Relaxed surfaces of POBr2F (P21/c)

Miller indices refer to the conventional cell with roughly a = 8.7 Å, b = 6.0 Å, c = 9.2 Å, beta = 91.0°. A slab's termination, or an adsorbate's site, needn't be the most stable one. Unless it was free, the lattice is the bulk crystal's, which may come from another functional.

A (100) slab (16 Br, 8 F, 8 O and 8 P atoms), relaxed in r2SCAN+rVV10 with the first 20 atoms held:
40
Lattice="5.8659 0 0 0 8.9615 0 0 0 30.3454" pbc="T T F"
F 4.069 2.627 11.602
F 4.73 7.108 11.602
Br 0.806 1.56 12.437
Br 2.127 6.04 12.437
O 5.552 4.413 12.57
O 3.247 8.894 12.57
P 5.11 3.027 12.676
P 3.689 7.508 12.676
Br 4.083 2.576 14.527
Br 4.716 7.057 14.527
Br 1.783 0.154 15.819
Br 1.15 4.635 15.819
P 2.177 4.184 17.67
P 0.756 8.665 17.67
O 2.619 2.798 17.775
O 0.314 7.279 17.775
Br 5.06 1.171 17.908
Br 3.739 5.652 17.908
F 1.797 0.103 18.743
F 1.136 4.584 18.743
Br 1.096 3.839 6.952
Br 1.837 8.32 6.952
P 2.155 3.479 8.812
P 0.778 7.959 8.812
Br 5.1 0.495 8.968
O 2.613 2.104 8.97
Br 3.699 4.975 8.968
O 0.32 6.585 8.97
F 1.115 3.912 9.871
F 1.818 8.393 9.871
F 4.048 3.299 20.474
F 4.751 7.78 20.474
O 3.253 0.626 21.375
Br 0.766 2.236 21.377
O 5.546 5.107 21.375
Br 2.167 6.717 21.377
P 5.088 3.733 21.533
P 3.71 8.213 21.533
Br 4.029 3.372 23.393
Br 4.77 7.853 23.393

A (100) slab (16 Br, 8 F, 8 O and 8 P atoms), relaxed in r2SCAN+rVV10 with the first 20 atoms held:
40
Lattice="5.8659 0 0 0 8.9615 0 0 0 29.9094" pbc="T T F"
Br 1.783 0.154 11.166
Br 1.15 4.635 11.166
P 2.177 4.184 13.017
P 0.756 8.665 13.017
O 2.619 2.798 13.123
O 0.314 7.279 13.123
Br 5.06 1.171 13.256
Br 3.739 5.652 13.256
F 1.797 0.103 14.091
F 1.136 4.584 14.091
F 4.069 3.31 15.819
F 4.73 7.79 15.819
Br 0.806 2.242 16.654
Br 2.127 6.723 16.654
O 3.247 0.615 16.786
O 5.552 5.096 16.786
P 5.11 3.71 16.892
P 3.689 8.19 16.892
Br 4.083 3.259 18.743
Br 4.716 7.74 18.743
F 4.018 2.676 6.946
F 4.781 7.157 6.946
Br 0.723 1.503 7.732
Br 2.21 5.984 7.732
O 5.581 4.39 7.918
O 3.218 8.87 7.918
P 5.084 3.021 8.011
P 3.715 7.502 8.011
Br 4.067 2.581 9.868
Br 4.732 7.061 9.868
Br 1.799 0.832 20.041
Br 1.134 5.313 20.041
P 0.782 0.392 21.898
P 2.151 4.873 21.898
O 2.648 3.504 21.991
O 0.285 7.985 21.991
Br 5.143 1.91 22.177
Br 3.656 6.391 22.177
F 1.848 0.737 22.963
F 1.085 5.218 22.963

A (20-1) slab (24 Br, 12 F, 12 O and 12 P atoms), relaxed in r2SCAN+rVV10 with the first 28 atoms held:
60
Lattice="5.8659 0 0 0 19.3877 0 0 0 28.2069" pbc="T T F"
Br 3.739 10.529 11.323
P 3.689 3.154 11.618
F 1.136 9.198 11.577
O 0.314 12.037 11.949
O 3.247 4.436 12.159
F 4.069 7.274 12.531
P 0.756 13.318 12.489
Br 0.806 5.943 12.785
Br 4.716 1.907 13.058
Br 1.15 18.55 13.099
Br 5.06 14.514 13.373
F 1.797 13.182 13.627
P 5.11 7.139 13.668
O 2.619 16.021 13.999
O 5.552 8.42 14.208
P 2.177 17.303 14.539
F 4.73 11.259 14.58
Br 2.127 9.928 14.834
Br 1.783 3.147 15.149
Br 4.083 5.892 15.108
Br 3.739 18.498 15.422
P 3.689 11.123 15.718
F 1.136 17.167 15.676
O 0.314 0.618 16.048
O 3.247 12.404 16.258
P 0.756 1.899 16.588
F 4.069 15.243 16.63
Br 0.806 13.912 16.884
Br 1.864 6.416 6.891
O 0.381 3.937 7.95
P 0.819 5.249 8.395
Br 0.631 17.438 8.388
F 3.974 18.882 8.475
Br 1.179 10.484 8.958
Br 5.132 6.527 9.192
F 1.855 5.21 9.548
P 5.066 18.594 9.532
O 2.653 7.994 9.97
O 5.614 0.388 10.179
F 4.739 3.285 10.493
P 2.198 9.289 10.454
Br 2.143 1.963 10.712
Br 4.067 17.219 10.866
Br 1.769 14.562 11.029
Br 4.702 9.88 17.178
Br 1.134 7.223 17.34
Br 5.076 3.091 17.495
F 1.806 1.769 17.714
P 5.131 15.152 17.753
O 2.681 4.666 18.028
O 5.586 16.447 18.237
P 2.133 5.847 18.674
F 4.788 19.232 18.659
Br 2.199 17.914 19.015
Br 4.112 13.958 19.249
F 1.041 5.559 19.732
Br 3.564 7.003 19.819
P 3.752 19.192 19.812
O 3.314 1.117 20.257
Br 4.797 18.026 21.316

A (10-1) slab (16 Br, 8 F, 8 O and 8 P atoms), relaxed in r2SCAN+rVV10 with the first 16 atoms held:
40
Lattice="5.8659 0 0 0 12.1323 0 0 0 27.9057" pbc="T T F"
P 0.756 3.156 11.167
F 1.797 2.644 12.191
Br 2.127 11.305 12.228
F 4.73 0.512 12.439
Br 5.06 3.983 12.402
P 3.689 0 13.464
O 2.619 5.19 13.501
Br 1.15 7.874 13.508
O 3.247 1.023 14.405
P 2.177 6.214 14.442
Br 4.716 10.471 14.397
Br 0.806 2.23 15.504
F 1.136 5.702 15.467
F 4.069 3.569 15.714
Br 3.739 7.04 15.677
P 5.11 3.057 16.739
Br 1.068 1.644 6.825
O 2.558 11.095 7.084
P 2.111 0.078 7.902
Br 0.715 8.441 8.721
F 1.072 11.812 8.985
Br 3.66 1.048 9.062
F 4.01 9.685 9.26
O 0.31 2.132 10.233
Br 1.763 4.823 10.216
P 5.113 9.089 10.162
Br 4.145 7.316 10.943
O 5.607 9.997 11.188
O 0.259 8.348 16.718
Br 1.721 11.03 16.962
Br 4.103 1.39 17.69
O 5.555 4.081 17.673
P 0.753 9.257 17.743
F 1.856 8.66 18.645
Br 2.205 5.165 18.844
F 4.793 6.534 18.921
Br 5.151 9.904 19.185
P 3.755 6.135 20.004
O 3.308 7.251 20.821
Br 4.797 4.57 21.081

A (10-2) slab (24 Br, 12 F, 12 O and 12 P atoms), relaxed in r2SCAN+rVV10 with the first 20 atoms held:
60
Lattice="5.8659 0 0 0 19.2954 0 0 0 25.6922" pbc="T T F"
O 2.619 1.7 11.069
O 0.314 11.347 11.069
Br 2.127 7.883 11.948
Br 0.806 17.531 11.948
Br 1.15 4.221 11.987
Br 1.783 13.869 11.987
P 2.177 2.343 12.302
P 0.756 11.99 12.302
F 4.73 9.071 12.6
F 4.069 18.719 12.6
F 1.136 1.513 13.092
F 1.797 11.161 13.092
P 3.689 8.241 13.391
P 5.11 17.889 13.391
Br 3.739 2.701 13.744
Br 4.716 6.363 13.705
Br 5.06 12.349 13.744
Br 4.083 16.01 13.705
O 3.247 8.884 14.623
O 5.552 18.532 14.623
O 2.598 9.301 7.002
O 0.335 18.948 7.002
Br 1.629 2.356 7.709
Br 0.685 6.279 7.667
Br 1.304 12.003 7.709
Br 2.248 15.927 7.667
P 0.725 0.433 8.164
P 2.208 10.081 8.164
F 3.966 7.223 8.6
F 4.833 16.871 8.6
F 1.119 9.407 9.039
F 1.814 19.055 9.039
P 5.086 6.377 9.247
P 3.713 16.024 9.247
Br 4.145 4.434 9.388
Br 4.654 14.082 9.388
Br 5.019 0.841 9.593
Br 3.78 10.489 9.593
O 5.58 6.906 10.512
O 3.219 16.554 10.512
O 0.286 3.678 15.18
O 2.647 13.325 15.18
Br 2.086 0.095 16.1
Br 0.847 9.743 16.1
Br 1.721 6.15 16.304
Br 1.212 15.797 16.304
P 0.78 4.207 16.445
P 2.153 13.855 16.445
F 4.747 1.177 16.653
F 4.052 10.824 16.653
F 1.9 3.36 17.092
F 1.033 13.008 17.092
P 3.658 0.503 17.529
P 5.141 10.151 17.529
Br 5.181 4.305 18.026
Br 4.237 8.228 17.983
Br 3.618 13.953 18.026
Br 4.562 17.876 17.983
O 3.268 1.283 18.69
O 5.531 10.931 18.69
